Computed properties of NaOsOBr4 (C2/m)

NaOsOBr4 was modelled from KOsOBr4 (C2/m; itself a constructed crystal) by replacing K by Na.

VASP relaxed the cell in r2SCAN+D3(BJ), with PBE PAW potentials (O, Na_pv, Br, Os), a 520 eV cutoff, Gaussian smearing of 0.1 eV.

Computing times, on virtual CPUs of a shared Intel Xeon server
Method | k-points | One run
r2SCAN+D3(BJ) (VASP) | 11×11×6 | not given
r2SCAN+D3(BJ) (GPAW) | 11×11×6 | 19 min on 8 CPUs
TASK (VASP) | 11×11×6 | not given
One run is the wall time to compute the 7-atom cell from scratch, at fixed geometry with those k-points, plus any analysis of its bands, orbitals and charges, which differs between methods.

The formation energy's elemental references include the Br2 molecule. The density of states is a broadened average over interpolated bands, and can be 20% or more from the value at the Fermi level itself. The k-mesh alone can make changes of about 3% in the density of states, so its trend here is hardly resolved. A review of the runs doubts the density of states, as the average over energy may be far from the value at the Fermi level itself, and can even change the other way.

The crystal is monoclinic (C2/m). Its primitive cell in extended XYZ format, in Å:
7
Lattice="0 -3.6813 0 1.9098 1.8407 6.2218 -7.2613 0 -0.0469" pbc="T T T"
O -3.631 0 -0.023
Na 0 0 0
Br -5.393 -1.841 1.762
Br 0.042 0 4.413
Br -1.794 -1.841 1.677
Br -3.557 0 4.498
Os -3.631 -1.841 -0.023

Method | Formation energy (eV/atom) | Volume per atom (Å³) | Density of states at E_F (states/eV per atom)
r2SCAN+D3(BJ) | −1.001 | 23.71 | 0.83

It has no band gap in r2SCAN+D3(BJ), and the states at the Fermi level are mainly Os d and Br p.